Relaxed surfaces of SbMgNiLi (F-43m)

Miller indices refer to the conventional cell with roughly a = 6.2 Å. A slab's termination, or an adsorbate's site, needn't be the most stable one. Unless it was free, the lattice is the bulk crystal's, which may come from another functional.

A (110) slab (4 Li, 4 Mg, 4 Ni and 4 Sb atoms), relaxed in RPBE with the first 8 atoms held:
16
Lattice="4.5285 0 0 0 6.4043 0 0 0 21.1128" pbc="T T F"
Mg 2.264 0 9.424
Li 0 1.601 9.424
Sb 2.264 3.202 9.424
Ni 0 4.803 9.424
Sb 0 0 11.689
Ni 2.264 1.601 11.689
Mg 0 3.202 11.689
Li 2.264 4.803 11.689
Li 2.264 5.201 6.426
Sb 0 0.113 7.124
Mg 0 3.2 7.167
Ni 2.264 1.552 7.419
Ni 0 4.754 13.694
Mg 2.264 6.402 13.946
Sb 2.264 3.316 13.989
Li 0 1.999 14.687

A (110) slab (4 Li, 4 Mg, 4 Ni and 4 Sb atoms), relaxed in RPBE with the first 8 atoms held:
16
Lattice="4.5285 0 0 0 6.4043 0 0 0 21.1128" pbc="T T F"
Li 2.264 5.201 5.176
Sb 0 0.113 5.874
Mg 0 3.2 5.917
Ni 2.264 1.552 6.169
Mg 2.264 0 8.174
Li 0 1.601 8.174
Sb 2.264 3.202 8.174
Ni 0 4.803 8.174
Ni 2.264 1.592 10.301
Li 2.264 4.794 10.417
Sb 0 0.06 10.48
Mg 0 3.078 10.522
Ni 0 4.78 12.434
Mg 2.264 0.086 12.667
Sb 2.264 3.362 12.756
Li 0 2.194 13.716

A (110) slab with H added as an adsorbate (1 H, 8 Li, 8 Mg, 8 Ni and 8 Sb atoms), relaxed in RPBE with the first 16 atoms held:
33
Lattice="4.5285 6.4043 0 -4.5285 6.4043 0 0 0 21.1128" pbc="T T F"
Li -2.264 5.201 5.176
Li 2.264 5.201 5.176
Sb 0 0.113 5.874
Mg 0 3.2 5.917
Sb 0 6.518 5.874
Mg 0 9.604 5.917
Ni -2.264 7.957 6.169
Ni 2.264 7.957 6.169
Li 0 1.601 8.174
Sb -2.264 3.202 8.174
Sb 2.264 3.202 8.174
Ni 0 4.803 8.174
Mg -2.264 6.404 8.174
Mg 2.264 6.404 8.174
Li 0 8.005 8.174
Ni 0 11.207 8.174
Ni -2.257 8.008 10.347
Sb -0.006 0.035 10.369
Mg -0.018 3.079 10.438
Li 2.269 4.767 10.446
Sb 0.006 6.435 10.449
Ni 2.26 7.987 10.39
Li -2.288 4.785 10.453
Mg -0.002 9.493 10.726
Ni -0.001 4.687 12.384
Ni 0.05 11.553 12.577
Sb 2.198 3.199 12.713
Mg 2.127 6.386 12.722
Mg -2.07 6.464 12.687
Sb -2.269 3.305 12.768
Li -0.051 1.563 13.149
H 4.005 6.081 13.761
Li -0.066 9.723 14.272

A (110) slab (8 Li, 8 Mg, 8 Ni and 8 Sb atoms), relaxed in RPBE with the first 16 atoms held:
32
Lattice="4.5285 6.4043 0 -4.5285 6.4043 0 0 0 21.1128" pbc="T T F"
Li -2.264 5.201 5.176
Li 2.264 5.201 5.176
Sb 0 0.113 5.874
Mg 0 3.2 5.917
Sb 0 6.518 5.874
Mg 0 9.604 5.917
Ni -2.264 7.957 6.169
Ni 2.264 7.957 6.169
Li 0 1.601 8.174
Sb -2.264 3.202 8.174
Sb 2.264 3.202 8.174
Ni 0 4.803 8.174
Mg -2.264 6.404 8.174
Mg 2.264 6.404 8.174
Li 0 8.005 8.174
Ni 0 11.207 8.174
Ni -2.269 7.993 10.308
Ni 2.268 7.992 10.307
Li -2.292 4.795 10.421
Li 2.291 4.796 10.42
Sb 0 0.084 10.499
Mg -0.001 3.114 10.474
Sb -0.001 6.444 10.462
Mg 0 9.466 10.556
Ni 0 4.744 12.429
Ni 0 11.215 12.443
Sb -2.272 3.358 12.75
Mg -2.183 6.477 12.679
Mg 2.182 6.477 12.679
Sb 2.272 3.357 12.751
Li -0.001 1.997 13.441
Li -0.001 8.738 13.867
